Relaxed structures from a DFT study of a neutral Si atom on Ga's site in clean GaAs(001)-β2(2×4)

They can include metastable forms and reference structures, such as a clean host or a free molecule. Learned potentials proposed many of the starting structures, and made any amorphous part.

A slab (As88Ga75H24Si, net moment 1 μB), relaxed in r2SCAN+rVV10 with the first 56 atoms held:
188
Lattice="15.9741 0 0 0 15.9741 0 0 0 27.5" pbc="T T F"
H 0.833 0 6
H 3.16 0 6
H 7.154 0 6
H 8.82 0 6
H 11.147 0 6
H 15.141 0 6
H 3.16 3.994 6
H 4.827 3.994 6
H 7.154 3.994 6
H 11.147 3.994 6
H 12.814 3.994 6
H 15.141 3.994 6
H 0.833 7.987 6
H 3.16 7.987 6
H 7.154 7.987 6
H 8.82 7.987 6
H 11.147 7.987 6
H 15.141 7.987 6
H 3.16 11.981 6
H 4.827 11.981 6
H 7.154 11.981 6
H 11.147 11.981 6
H 12.814 11.981 6
H 15.141 11.981 6
As 1.997 0 6.994
As 5.99 0 6.994
As 9.984 0 6.994
As 13.977 0 6.994
As 1.997 3.994 6.994
As 5.99 3.994 6.994
As 9.984 3.994 6.994
As 13.977 3.994 6.994
As 1.997 7.987 6.994
As 5.99 7.987 6.994
As 9.984 7.987 6.994
As 13.977 7.987 6.994
As 1.997 11.981 6.994
As 5.99 11.981 6.994
As 9.984 11.981 6.994
As 13.977 11.981 6.994
Ga 1.997 1.997 8.406
Ga 5.99 1.997 8.406
Ga 9.984 1.997 8.406
Ga 13.977 1.997 8.406
Ga 1.997 5.99 8.406
Ga 5.99 5.99 8.406
Ga 9.984 5.99 8.406
Ga 13.977 5.99 8.406
Ga 1.997 9.984 8.406
Ga 5.99 9.984 8.406
Ga 9.984 9.984 8.406
Ga 13.977 9.984 8.406
Ga 1.997 13.977 8.406
Ga 5.99 13.977 8.406
Ga 9.984 13.977 8.406
Ga 13.977 13.977 8.406
As 0.021 2.019 9.822
As 4.008 1.956 9.829
As 8.014 2.024 9.829
As 12 1.955 9.825
As 0.02 5.966 9.812
As 4.015 6.032 9.807
As 8.004 5.96 9.806
As 12 6.036 9.81
As 4.007 9.946 9.828
As 12.001 9.942 9.822
As 0.02 10.008 9.822
As 8.013 10.014 9.828
As 0.02 13.95 9.812
As 8.004 13.946 9.809
As 4.017 14.016 9.812
As 11.998 14.02 9.815
Ga 0.102 3.999 11.237
Ga 4.036 4.009 11.186
Ga 8.103 4.007 11.249
Ga 12.037 4.005 11.178
Ga 0.047 7.982 11.223
Ga 8.05 7.973 11.206
Ga 0.099 11.985 11.244
Ga 4.038 11.992 11.194
Ga 12.035 11.984 11.184
Ga 0.051 15.964 11.223
Ga 8.051 15.958 11.215
Ga 4.082 7.975 11.273
Ga 12.1 7.983 11.28
Ga 8.104 11.994 11.255
Ga 4.092 15.959 11.281
Ga 12.093 15.967 11.287
As 2.075 4.025 12.643
As 6.058 3.995 12.587
As 10.086 4.033 12.65
As 14.043 4.013 12.584
As 10.055 7.956 12.64
As 2.074 12.012 12.649
As 6.061 11.978 12.598
As 14.04 11.998 12.592
As 2.057 7.955 12.656
As 6.081 7.987 12.665
As 14.072 7.973 12.706
As 10.086 12.007 12.658
As 2.061 15.936 12.656
As 10.052 15.938 12.652
As 6.087 15.969 12.677
As 14.075 15.952 12.701
Ga 2.099 2.008 13.992
Ga 6.068 2.029 14.037
Ga 10.042 2.01 13.988
Ga 14.059 2.044 14.017
Ga 6.044 5.963 14.025
Ga 2.086 9.997 14.001
Ga 6.051 10.006 14.039
Ga 10.056 9.98 13.999
Ga 14.046 10.035 14.035
Ga 6.074 13.943 14.048
Ga 14.054 5.938 14.091
Ga 1.996 5.972 14.131
Ga 10.145 5.991 14.126
Ga 14.053 13.925 14.101
Ga 2.005 13.956 14.143
Ga 10.131 13.962 14.141
As 0.123 2.042 15.37
As 4.073 2.04 15.434
As 12.021 2.033 15.362
As 8.07 2.067 15.427
As 0.112 10.028 15.385
As 4.065 10.041 15.442
As 12.013 10.037 15.392
As 4.062 5.929 15.452
As 8.057 5.979 15.457
As 8.061 10.01 15.458
As 4.072 13.919 15.458
As 8.071 13.893 15.459
As 0.002 5.953 15.609
As 12.129 5.959 15.6
As 0.006 13.934 15.615
As 12.131 13.945 15.609
Ga 8.09 0 16.73
Ga 4.061 7.989 16.728
Si 8.075 7.999 16.725
Ga 12.304 0.121 16.824
Ga 15.812 0.118 16.826
Ga 12.234 8.099 16.833
Ga 15.78 8.102 16.837
Ga 4.061 15.972 16.751
Ga 12.219 3.866 16.966
Ga 15.896 3.867 16.981
Ga 4.124 3.977 16.955
Ga 8.03 3.993 16.973
Ga 12.169 11.876 17.022
Ga 15.879 11.851 17.003
Ga 4.131 11.978 16.977
Ga 8.058 11.97 17.03
As 6.13 7.995 18.045
As 10.048 8.06 18.049
As 1.972 0.009 18.098
As 10.174 0.03 18.08
As 1.97 8.004 18.089
As 6.081 15.971 18.073
As 14.058 0.709 18.434
As 2.088 3.974 18.394
As 10.072 3.988 18.393
As 14.006 8.682 18.445
As 2.084 11.963 18.404
As 14.054 3.235 18.492
As 6.079 3.973 18.493
As 14.033 11.209 18.509
As 10.064 11.935 18.451
As 6.085 11.966 18.516
Ga 2.698 6.126 19.409
Ga 9.453 6.136 19.416
Ga 2.679 14.111 19.444
Ga 9.506 14.11 19.406
Ga 2.697 1.849 19.469
Ga 9.466 1.861 19.464
Ga 2.699 9.839 19.472
Ga 6.09 1.767 19.74
Ga 6.154 6.176 19.709
Ga 6.097 14.183 19.729
Ga 6.192 9.771 19.756
Ga 9.925 9.807 19.832
As 4.193 6.713 21.174
As 4.198 9.216 21.203
As 4.143 14.705 21.231
As 8.056 14.705 21.213
As 4.148 1.239 21.255
As 8.028 1.237 21.255
As 8.059 6.709 21.262
As 8.037 9.203 21.299

A slab (As88Ga75H24Si, net moment 1 μB), relaxed in r2SCAN+rVV10 with the first 56 atoms held:
188
Lattice="15.9741 0 0 0 15.9741 0 0 0 27.5" pbc="T T F"
H 0.833 0 6
H 3.16 0 6
H 7.154 0 6
H 8.82 0 6
H 11.147 0 6
H 15.141 0 6
H 3.16 3.994 6
H 4.827 3.994 6
H 7.154 3.994 6
H 11.147 3.994 6
H 12.814 3.994 6
H 15.141 3.994 6
H 0.833 7.987 6
H 3.16 7.987 6
H 7.154 7.987 6
H 8.82 7.987 6
H 11.147 7.987 6
H 15.141 7.987 6
H 3.16 11.981 6
H 4.827 11.981 6
H 7.154 11.981 6
H 11.147 11.981 6
H 12.814 11.981 6
H 15.141 11.981 6
As 1.997 0 6.994
As 5.99 0 6.994
As 9.984 0 6.994
As 13.977 0 6.994
As 1.997 3.994 6.994
As 5.99 3.994 6.994
As 9.984 3.994 6.994
As 13.977 3.994 6.994
As 1.997 7.987 6.994
As 5.99 7.987 6.994
As 9.984 7.987 6.994
As 13.977 7.987 6.994
As 1.997 11.981 6.994
As 5.99 11.981 6.994
As 9.984 11.981 6.994
As 13.977 11.981 6.994
Ga 1.997 1.997 8.406
Ga 5.99 1.997 8.406
Ga 9.984 1.997 8.406
Ga 13.977 1.997 8.406
Ga 1.997 5.99 8.406
Ga 5.99 5.99 8.406
Ga 9.984 5.99 8.406
Ga 13.977 5.99 8.406
Ga 1.997 9.984 8.406
Ga 5.99 9.984 8.406
Ga 9.984 9.984 8.406
Ga 13.977 9.984 8.406
Ga 1.997 13.977 8.406
Ga 5.99 13.977 8.406
Ga 9.984 13.977 8.406
Ga 13.977 13.977 8.406
As 0.02 2.022 9.823
As 4.009 1.959 9.832
As 8.014 2.026 9.831
As 12 1.957 9.826
As 0.02 5.963 9.812
As 4.015 6.029 9.807
As 8.004 5.956 9.807
As 12 6.034 9.811
As 4.007 9.944 9.828
As 12.001 9.94 9.821
As 0.02 10.006 9.822
As 8.013 10.011 9.828
As 8.004 13.948 9.807
As 0.021 13.953 9.811
As 4.016 14.018 9.809
As 11.998 14.022 9.814
Ga 0.099 4 11.244
Ga 4.04 4.011 11.194
Ga 12.035 4.005 11.185
Ga 0.047 7.977 11.223
Ga 8.05 7.969 11.206
Ga 0.101 11.986 11.237
Ga 4.035 11.994 11.187
Ga 8.102 11.995 11.247
Ga 12.036 11.984 11.177
Ga 0.05 15.969 11.223
Ga 8.051 15.959 11.214
Ga 8.106 4.008 11.257
Ga 4.082 7.971 11.273
Ga 12.1 7.98 11.28
Ga 4.092 15.96 11.28
Ga 12.093 15.969 11.286
As 2.076 4.027 12.648
As 6.062 3.996 12.599
As 14.04 4.014 12.593
As 10.054 7.947 12.641
As 2.074 12.013 12.645
As 6.057 11.979 12.586
As 10.084 12.006 12.648
As 14.043 11.999 12.583
As 10.088 4.032 12.66
As 2.057 7.952 12.656
As 6.08 7.98 12.665
As 14.072 7.963 12.705
As 2.061 15.943 12.655
As 10.052 15.943 12.651
As 6.087 15.971 12.677
As 14.074 15.959 12.701
Ga 2.101 2.012 14.001
Ga 6.074 2.027 14.048
Ga 10.039 2.008 14.003
Ga 14.052 2.046 14.029
Ga 6.051 5.965 14.04
Ga 2.086 9.997 13.995
Ga 6.043 10.006 14.024
Ga 10.047 9.98 13.984
Ga 14.054 10.032 14.016
Ga 6.067 13.94 14.036
Ga 14.045 5.936 14.11
Ga 1.996 5.972 14.138
Ga 10.154 5.989 14.143
Ga 14.059 13.926 14.09
Ga 2.004 13.961 14.132
Ga 10.134 13.961 14.127
As 0.122 2.046 15.374
As 4.076 2.05 15.442
As 12.018 2.037 15.378
As 8.069 2.077 15.442
As 0.112 10.028 15.377
As 4.064 10.04 15.436
As 8.052 9.993 15.441
As 12.015 10.027 15.361
As 4.069 13.929 15.45
As 8.071 13.903 15.442
As 4.063 5.928 15.459
As 8.066 5.963 15.475
As 0.001 5.95 15.617
As 12.127 5.95 15.632
As 0.008 13.941 15.608
As 12.133 13.949 15.596
Ga 8.09 0.004 16.731
Ga 4.061 7.99 16.728
Si 8.074 7.983 16.725
Ga 4.062 0.005 16.751
Ga 12.307 0.116 16.828
Ga 15.811 0.122 16.827
Ga 12.228 8.119 16.833
Ga 15.784 8.106 16.832
Ga 12.17 3.847 17.024
Ga 15.89 3.864 16.997
Ga 4.135 3.984 16.977
Ga 8.061 3.994 17.028
Ga 12.216 11.864 16.965
Ga 15.889 11.858 16.986
Ga 4.121 11.985 16.955
Ga 8.027 11.971 16.973
As 6.129 7.985 18.046
As 10.049 7.951 18.048
As 1.972 0.018 18.097
As 6.081 0.007 18.073
As 1.97 8.002 18.088
As 10.174 15.971 18.081
As 14.06 0.7 18.44
As 2.088 3.983 18.401
As 10.069 4.011 18.448
As 14.01 8.693 18.437
As 2.084 11.974 18.395
As 10.068 11.963 18.392
As 14.052 3.225 18.506
As 6.088 3.988 18.516
As 14.041 11.22 18.493
As 6.076 11.982 18.493
Ga 9.486 1.86 19.435
Ga 2.673 6.133 19.443
Ga 2.717 9.847 19.44
Ga 9.431 9.841 19.445
Ga 2.678 14.122 19.44
Ga 9.481 14.111 19.436
Ga 2.697 1.858 19.473
Ga 6.097 1.777 19.747
Ga 6.197 6.19 19.739
Ga 6.151 9.786 19.728
Ga 6.088 14.194 19.724
Ga 9.938 6.166 19.806
As 8.047 1.239 21.237
As 4.19 6.726 21.175
As 4.198 9.23 21.199
As 4.139 14.705 21.232
As 8.033 14.707 21.233
As 4.15 1.239 21.255
As 8.046 6.748 21.284
As 8.049 9.243 21.287

A slab (As88Ga75H24Si, net moment 1 μB), relaxed in r2SCAN+rVV10 with the first 56 atoms held:
188
Lattice="15.9741 0 0 0 15.9741 0 0 0 27.5" pbc="T T F"
H 0.833 0 6
H 3.16 0 6
H 7.154 0 6
H 8.82 0 6
H 11.147 0 6
H 15.141 0 6
H 3.16 3.994 6
H 4.827 3.994 6
H 7.154 3.994 6
H 11.147 3.994 6
H 12.814 3.994 6
H 15.141 3.994 6
H 0.833 7.987 6
H 3.16 7.987 6
H 7.154 7.987 6
H 8.82 7.987 6
H 11.147 7.987 6
H 15.141 7.987 6
H 3.16 11.981 6
H 4.827 11.981 6
H 7.154 11.981 6
H 11.147 11.981 6
H 12.814 11.981 6
H 15.141 11.981 6
As 1.997 0 6.994
As 5.99 0 6.994
As 9.984 0 6.994
As 13.977 0 6.994
As 1.997 3.994 6.994
As 5.99 3.994 6.994
As 9.984 3.994 6.994
As 13.977 3.994 6.994
As 1.997 7.987 6.994
As 5.99 7.987 6.994
As 9.984 7.987 6.994
As 13.977 7.987 6.994
As 1.997 11.981 6.994
As 5.99 11.981 6.994
As 9.984 11.981 6.994
As 13.977 11.981 6.994
Ga 1.997 1.997 8.406
Ga 5.99 1.997 8.406
Ga 9.984 1.997 8.406
Ga 13.977 1.997 8.406
Ga 1.997 5.99 8.406
Ga 5.99 5.99 8.406
Ga 9.984 5.99 8.406
Ga 13.977 5.99 8.406
Ga 1.997 9.984 8.406
Ga 5.99 9.984 8.406
Ga 9.984 9.984 8.406
Ga 13.977 9.984 8.406
Ga 1.997 13.977 8.406
Ga 5.99 13.977 8.406
Ga 9.984 13.977 8.406
Ga 13.977 13.977 8.406
As 0.019 2.023 9.822
As 4.007 1.956 9.828
As 8.013 2.024 9.828
As 12.001 1.953 9.823
As 0.02 5.966 9.811
As 4.015 6.036 9.808
As 8.004 5.962 9.808
As 11.999 6.039 9.812
As 4.01 9.939 9.832
As 11.999 9.936 9.826
As 0.02 10.008 9.821
As 8.014 10.008 9.831
As 8.004 13.944 9.807
As 0.02 13.95 9.81
As 4.016 14.018 9.809
As 11.998 14.025 9.814
Ga 0.098 4.002 11.24
Ga 4.028 4.011 11.178
Ga 8.103 4.009 11.247
Ga 12.045 4.003 11.169
Ga 0.047 7.981 11.223
Ga 8.052 7.969 11.22
Ga 0.102 11.985 11.24
Ga 4.039 11.993 11.186
Ga 12.041 11.987 11.172
Ga 0.047 15.967 11.217
Ga 8.048 15.957 11.209
Ga 4.097 7.969 11.29
Ga 12.087 7.977 11.298
Ga 8.104 11.992 11.253
Ga 4.089 15.961 11.28
Ga 12.087 15.972 11.291
As 2.073 4.031 12.643
As 6.05 3.994 12.575
As 10.096 4.033 12.636
As 14.04 4.02 12.589
As 2.077 12.013 12.642
As 6.056 11.973 12.586
As 10.097 12.009 12.64
As 14.044 11.996 12.584
As 10.044 7.946 12.673
As 2.058 7.959 12.654
As 6.096 7.975 12.695
As 14.073 7.97 12.706
As 2.055 15.942 12.65
As 10.04 15.946 12.659
As 6.087 15.967 12.677
As 14.073 15.955 12.698
Ga 2.084 2.013 13.987
Ga 6.039 2.035 14.022
Ga 10.048 2.027 13.989
Ga 14.053 2.047 14.014
Ga 6.053 5.934 14.047
Ga 2.1 10.003 13.999
Ga 10.039 10.002 14.003
Ga 14.054 10.034 14.029
Ga 6.065 13.934 14.035
Ga 14.046 5.943 14.106
Ga 1.993 5.979 14.131
Ga 6.075 10.016 14.052
Ga 14.06 13.922 14.09
Ga 2.002 13.96 14.129
Ga 10.134 13.955 14.127
Ga 10.156 5.956 14.15
As 4.058 2.041 15.429
As 12.018 2.032 15.365
As 0.113 2.052 15.372
As 8.045 2.089 15.439
As 0.122 10.039 15.376
As 4.072 10.035 15.441
As 8.073 10.014 15.446
As 12.018 10.019 15.376
As 4.065 13.919 15.447
As 8.07 13.912 15.44
As 8.068 5.884 15.487
As 4.057 5.95 15.451
As 0.002 5.963 15.612
As 12.133 5.973 15.632
As 0.009 13.943 15.608
As 12.135 13.941 15.595
Ga 4.05 15.97 16.738
Ga 8.089 15.971 16.733
Ga 12.311 0.111 16.813
Ga 15.807 0.125 16.822
Ga 4.059 7.996 16.761
Ga 8.121 7.972 16.803
Ga 15.804 8.119 16.834
Ga 4.122 3.993 16.926
Si 8.042 3.977 16.945
Ga 12.258 8.131 16.881
Ga 12.16 3.862 16.978
Ga 15.878 3.878 16.986
Ga 12.218 11.858 16.976
Ga 15.899 11.863 16.994
Ga 4.124 11.977 16.963
Ga 8.028 11.966 16.965
As 1.968 0.016 18.095
As 1.968 8.001 18.099
As 6.081 8.012 18.077
As 6.075 15.963 18.054
As 10.177 15.962 18.066
As 10.166 7.953 18.153
As 14.05 0.71 18.432
As 2.096 3.989 18.383
As 6.13 4.004 18.436
As 9.966 4.022 18.354
As 14.059 8.705 18.449
As 2.091 11.968 18.41
As 10.068 11.961 18.395
As 14.021 3.236 18.494
As 14.054 11.231 18.501
As 6.074 11.973 18.503
Ga 9.443 1.846 19.385
Ga 2.701 1.867 19.447
Ga 2.683 14.122 19.442
Ga 9.486 14.101 19.43
Ga 2.665 6.132 19.452
Ga 2.697 9.835 19.479
Ga 9.456 9.833 19.465
Ga 6.121 1.774 19.696
Ga 6.169 6.243 19.735
Ga 6.092 14.184 19.717
Ga 9.91 6.151 19.831
Ga 6.086 9.775 19.757
As 4.174 1.278 21.221
As 8.049 1.25 21.219
As 4.153 6.69 21.215
As 4.152 14.742 21.221
As 8.039 14.718 21.223
As 8.018 6.767 21.294
As 4.144 9.201 21.259
As 8.014 9.268 21.277

A slab (As88Ga75H24Si, net moment 1 μB), relaxed in r2SCAN+rVV10 with the first 56 atoms held:
188
Lattice="15.9741 0 0 0 15.9741 0 0 0 27.5" pbc="T T F"
H 0.833 0 6
H 3.16 0 6
H 7.154 0 6
H 8.82 0 6
H 11.147 0 6
H 15.141 0 6
H 3.16 3.994 6
H 4.827 3.994 6
H 7.154 3.994 6
H 11.147 3.994 6
H 12.814 3.994 6
H 15.141 3.994 6
H 0.833 7.987 6
H 3.16 7.987 6
H 7.154 7.987 6
H 8.82 7.987 6
H 11.147 7.987 6
H 15.141 7.987 6
H 3.16 11.981 6
H 4.827 11.981 6
H 7.154 11.981 6
H 11.147 11.981 6
H 12.814 11.981 6
H 15.141 11.981 6
As 1.997 0 6.994
As 5.99 0 6.994
As 9.984 0 6.994
As 13.977 0 6.994
As 1.997 3.994 6.994
As 5.99 3.994 6.994
As 9.984 3.994 6.994
As 13.977 3.994 6.994
As 1.997 7.987 6.994
As 5.99 7.987 6.994
As 9.984 7.987 6.994
As 13.977 7.987 6.994
As 1.997 11.981 6.994
As 5.99 11.981 6.994
As 9.984 11.981 6.994
As 13.977 11.981 6.994
Ga 1.997 1.997 8.406
Ga 5.99 1.997 8.406
Ga 9.984 1.997 8.406
Ga 13.977 1.997 8.406
Ga 1.997 5.99 8.406
Ga 5.99 5.99 8.406
Ga 9.984 5.99 8.406
Ga 13.977 5.99 8.406
Ga 1.997 9.984 8.406
Ga 5.99 9.984 8.406
Ga 9.984 9.984 8.406
Ga 13.977 9.984 8.406
Ga 1.997 13.977 8.406
Ga 5.99 13.977 8.406
Ga 9.984 13.977 8.406
Ga 13.977 13.977 8.406
As 0.018 2.021 9.825
As 4.007 1.953 9.826
As 8.015 2.025 9.831
As 12.002 1.951 9.823
As 0.02 5.965 9.811
As 4.015 6.033 9.807
As 8.004 5.96 9.807
As 12 6.036 9.809
As 4.007 9.944 9.828
As 12.001 9.943 9.821
As 0.019 10.01 9.822
As 8.013 10.016 9.828
As 0.018 13.946 9.816
As 8.006 13.945 9.812
As 4.014 14.018 9.807
As 12.001 14.022 9.813
Ga 0.101 4.002 11.243
Ga 4.039 4.006 11.178
Ga 12.04 4.001 11.171
Ga 0.059 7.982 11.216
Ga 8.036 7.974 11.206
Ga 4.036 11.995 11.186
Ga 12.037 11.987 11.178
Ga 0.051 15.964 11.224
Ga 8.05 15.959 11.216
Ga 8.101 4.01 11.254
Ga 4.094 7.974 11.278
Ga 12.088 7.983 11.278
Ga 0.095 11.98 11.252
Ga 8.102 11.992 11.262
Ga 4.09 15.958 11.28
Ga 12.093 15.967 11.289
As 2.08 4.019 12.638
As 6.051 3.997 12.584
As 10.1 4.03 12.643
As 14.037 4.02 12.593
As 10.043 7.959 12.636
As 2.074 12.011 12.648
As 6.049 11.983 12.591
As 14.031 11.99 12.606
As 2.062 7.953 12.653
As 6.082 7.988 12.681
As 14.074 7.973 12.69
As 10.1 12.013 12.655
As 2.059 15.933 12.657
As 10.055 15.942 12.655
As 6.083 15.971 12.673
As 14.075 15.952 12.704
Ga 2.105 2.005 13.992
Ga 6.065 2.03 14.03
Ga 10.039 2.014 13.993
Ga 14.065 2.046 14.019
Ga 6.064 5.956 14.04
Ga 2.103 9.995 13.997
Ga 6.058 10.021 14.047
Ga 10.002 9.987 13.99
Ga 14.06 10.013 14.036
Ga 6.068 13.944 14.043
Ga 2.022 5.964 14.122
Ga 10.096 5.988 14.114
Ga 14.072 5.959 14.088
Ga 14.053 13.924 14.107
Ga 2.006 13.953 14.146
Ga 10.121 13.964 14.144
As 0.127 2.035 15.372
As 4.074 2.042 15.434
As 8.064 2.057 15.423
As 12.027 2.059 15.362
As 0.123 10.021 15.38
As 11.99 10 15.394
As 8.053 10.062 15.445
As 4.068 5.94 15.46
As 8.063 5.939 15.455
As 4.064 10.032 15.451
As 4.07 13.917 15.46
As 8.063 13.909 15.457
As 0.022 5.927 15.594
As 12.121 6.004 15.604
As 0.003 13.924 15.622
As 12.128 13.942 15.61
Ga 4.062 -0.002 16.747
Ga 8.079 0.004 16.723
Ga 8.095 8.01 16.734
Ga 12.299 0.135 16.828
Ga 15.815 0.113 16.831
Ga 4.05 7.99 16.766
Si 12.154 8.106 16.801
Ga 15.818 8.071 16.795
Ga 12.218 3.872 17.003
Ga 15.915 3.855 16.991
Ga 4.132 3.982 16.955
Ga 8.021 3.985 16.95
Ga 15.883 11.834 17.009
Ga 12.135 11.872 17.041
Ga 4.129 11.973 16.978
Ga 8.038 11.981 17.004
As 1.973 0.008 18.097
As 6.077 -0.001 18.073
As 10.167 0.041 18.071
As 1.945 8.004 18.124
As 6.086 7.993 18.075
As 10.175 8.101 18.106
As 13.94 8.609 18.322
As 14.059 0.712 18.436
As 2.097 3.976 18.398
As 10.071 3.977 18.373
As 10.042 11.949 18.442
As 2.079 11.957 18.412
As 14.07 3.238 18.505
As 6.081 3.98 18.495
As 14.011 11.137 18.487
As 6.078 11.96 18.518
Ga 2.68 6.124 19.447
Ga 9.528 6.14 19.374
Ga 2.673 14.109 19.445
Ga 9.503 14.123 19.394
Ga 2.694 1.848 19.471
Ga 9.465 1.864 19.466
Ga 2.689 9.84 19.506
Ga 6.081 1.776 19.732
Ga 6.105 6.194 19.713
Ga 6.09 14.178 19.722
Ga 6.157 9.751 19.758
Ga 10.018 9.867 19.898
As 8.02 1.242 21.249
As 4.156 6.708 21.224
As 8.081 6.7 21.181
As 4.14 14.704 21.229
As 8.053 14.709 21.202
As 4.146 1.237 21.254
As 4.173 9.216 21.25
As 8.058 9.194 21.252

A slab (As88Ga75H24Si, net moment 1 μB), relaxed in r2SCAN+rVV10 with the first 56 atoms held:
188
Lattice="15.9741 0 0 0 15.9741 0 0 0 27.5" pbc="T T F"
H 0.833 0 6
H 3.16 0 6
H 7.154 0 6
H 8.82 0 6
H 11.147 0 6
H 15.141 0 6
H 3.16 3.994 6
H 4.827 3.994 6
H 7.154 3.994 6
H 11.147 3.994 6
H 12.814 3.994 6
H 15.141 3.994 6
H 0.833 7.987 6
H 3.16 7.987 6
H 7.154 7.987 6
H 8.82 7.987 6
H 11.147 7.987 6
H 15.141 7.987 6
H 3.16 11.981 6
H 4.827 11.981 6
H 7.154 11.981 6
H 11.147 11.981 6
H 12.814 11.981 6
H 15.141 11.981 6
As 1.997 0 6.994
As 5.99 0 6.994
As 9.984 0 6.994
As 13.977 0 6.994
As 1.997 3.994 6.994
As 5.99 3.994 6.994
As 9.984 3.994 6.994
As 13.977 3.994 6.994
As 1.997 7.987 6.994
As 5.99 7.987 6.994
As 9.984 7.987 6.994
As 13.977 7.987 6.994
As 1.997 11.981 6.994
As 5.99 11.981 6.994
As 9.984 11.981 6.994
As 13.977 11.981 6.994
Ga 1.997 1.997 8.406
Ga 5.99 1.997 8.406
Ga 9.984 1.997 8.406
Ga 13.977 1.997 8.406
Ga 1.997 5.99 8.406
Ga 5.99 5.99 8.406
Ga 9.984 5.99 8.406
Ga 13.977 5.99 8.406
Ga 1.997 9.984 8.406
Ga 5.99 9.984 8.406
Ga 9.984 9.984 8.406
Ga 13.977 9.984 8.406
Ga 1.997 13.977 8.406
Ga 5.99 13.977 8.406
Ga 9.984 13.977 8.406
Ga 13.977 13.977 8.406
As 0.018 2.025 9.826
As 4.007 1.954 9.827
As 8.015 2.027 9.833
As 12.002 1.954 9.824
As 0.02 5.962 9.811
As 4.015 6.031 9.807
As 8.004 5.957 9.807
As 12 6.034 9.81
As 4.007 9.942 9.828
As 12.001 9.941 9.821
As 0.02 10.008 9.822
As 8.013 10.013 9.828
As 8.006 13.948 9.81
As 0.018 13.95 9.815
As 4.014 14.02 9.806
As 12.001 14.025 9.813
Ga 4.041 4.005 11.183
Ga 12.038 4.001 11.177
Ga 0.059 7.978 11.215
Ga 8.036 7.97 11.206
Ga 0.098 11.982 11.246
Ga 4.035 11.995 11.181
Ga 12.039 11.987 11.171
Ga 0.05 15.969 11.224
Ga 8.051 15.96 11.217
Ga 0.097 4.003 11.25
Ga 8.103 4.01 11.261
Ga 4.094 7.971 11.278
Ga 12.088 7.981 11.278
Ga 8.1 11.994 11.254
Ga 4.09 15.958 11.28
Ga 12.093 15.969 11.289
As 2.08 4.019 12.641
As 6.052 3.994 12.592
As 14.033 4.021 12.601
As 10.043 7.952 12.637
As 2.074 12.013 12.645
As 6.049 11.979 12.584
As 10.099 12.014 12.645
As 14.034 11.992 12.597
As 10.101 4.03 12.653
As 2.063 7.95 12.652
As 6.083 7.98 12.682
As 14.074 7.965 12.688
As 2.058 15.94 12.657
As 10.055 15.947 12.656
As 6.083 15.972 12.673
As 14.074 15.96 12.705
Ga 2.106 2.009 14.001
Ga 6.072 2.028 14.043
Ga 10.035 2.013 14.008
Ga 14.056 2.05 14.033
Ga 6.066 5.951 14.049
Ga 2.107 9.996 13.989
Ga 6.057 10.017 14.038
Ga 9.994 9.989 13.974
Ga 14.07 10.012 14.017
Ga 6.062 13.942 14.03
Ga 2.022 5.964 14.126
Ga 10.104 5.988 14.13
Ga 14.059 5.959 14.104
Ga 14.061 13.927 14.096
Ga 2.004 13.958 14.138
Ga 10.126 13.965 14.131
As 0.125 2.041 15.376
As 4.076 2.052 15.443
As 8.064 2.068 15.441
As 12.021 2.066 15.38
As 0.126 10.02 15.372
As 4.065 10.03 15.445
As 8.052 10.038 15.436
As 11.994 9.999 15.362
As 8.063 13.92 15.44
As 4.068 5.938 15.468
As 8.065 5.915 15.463
As 4.067 13.927 15.452
As 0.02 5.924 15.594
As 12.117 6.004 15.633
As 0.004 13.932 15.619
As 12.134 13.95 15.598
Ga 4.062 0.005 16.748
Ga 8.08 0.008 16.724
Ga 8.095 7.978 16.734
Ga 12.303 0.135 16.835
Ga 15.811 0.12 16.835
Ga 4.052 7.99 16.767
Si 12.148 8.134 16.797
Ga 15.823 8.069 16.786
Ga 8.009 11.984 16.949
Ga 15.906 3.857 17.002
Ga 4.141 3.988 16.977
Ga 8.05 3.989 17.006
Ga 15.894 11.837 16.992
Ga 12.19 11.863 16.982
Ga 4.12 11.98 16.956
Ga 12.162 3.857 17.066
As 1.973 0.018 18.097
As 6.077 0.01 18.074
As 10.168 0.006 18.073
As 10.178 7.942 18.103
As 1.944 7.997 18.122
As 6.087 7.99 18.077
As 13.943 8.611 18.309
As 14.059 0.714 18.447
As 2.095 3.985 18.404
As 10.055 4.012 18.443
As 2.08 11.966 18.402
As 10.058 11.99 18.372
As 14.066 3.239 18.518
As 6.087 3.997 18.518
As 14.021 11.139 18.472
As 6.07 11.978 18.496
Ga 9.487 1.864 19.433
Ga 9.499 9.857 19.418
Ga 2.67 14.12 19.441
Ga 9.479 14.127 19.434
Ga 2.695 1.858 19.474
Ga 2.668 6.126 19.473
Ga 2.695 9.844 19.476
Ga 6.09 1.787 19.74
Ga 6.156 6.212 19.74
Ga 6.1 9.772 19.732
Ga 6.08 14.189 19.715
Ga 10.045 6.128 19.869
As 8.042 1.244 21.23
As 4.162 6.725 21.223
As 8.068 6.761 21.225
As 4.159 9.233 21.248
As 8.063 9.258 21.215
As 4.136 14.704 21.23
As 8.026 14.711 21.227
As 4.147 1.238 21.254
